Relaxed point defects in PdPtAs4 (P21/c)

Each is one defect in a periodic cell, named by the atoms that it adds and removes. Nearby atoms may have rearranged, and its site needn't be the most stable one. Unless it was free, the lattice is the bulk crystal's, which may come from another functional.

One interstitial H atom (As24HPd6Pt6), relaxed in r2SCAN+rVV10 with the lattice free:
37
Lattice="-6.0114 -6.0093 -0.0433 -5.9961 0.0229 6.0094 -6.049 6.0088 -6.0499" pbc="T T T"
As -11.312 -0.679 -3.794
As -9.713 2.314 -3.782
Pt -9.006 0.003 -3.083
Pd -12.017 3.033 -3.08
Pd -5.986 3.022 -3.078
As -12.715 0.726 -2.391
As -6.693 0.7 -2.414
As -8.321 3.73 -2.413
As -8.3 -2.29 -2.349
As -11.256 -2.234 -0.825
As -15.702 0.723 -0.79
As -9.709 0.704 -0.778
As -11.329 3.739 -0.767
As -5.251 -2.293 -0.659
As -3.656 0.703 -0.737
Pd -18.017 0.029 -0.092
Pd -12.009 0.017 -0.067
Pd -5.972 -0.02 -0.07
Pt -15.002 3.032 -0.066
Pt -9.041 3.031 -0.12
Pt -9.001 -2.992 -0.049
As -6.766 2.241 0.249
As -14.321 -0.685 0.608
As -8.298 -0.682 0.645
As -12.706 2.32 0.634
As -6.696 -3.706 0.675
As -2.271 -0.685 0.679
H -12.798 -3.384 1.732
As -9.658 2.351 2.245
As -9.669 -3.667 2.279
As -11.248 -0.676 2.259
As -5.267 -0.655 2.282
Pt -8.969 -5.978 2.943
Pt -8.959 0.043 2.961
Pd -11.931 -2.93 3.1
As -8.265 -2.271 3.667
As -6.654 0.732 3.705
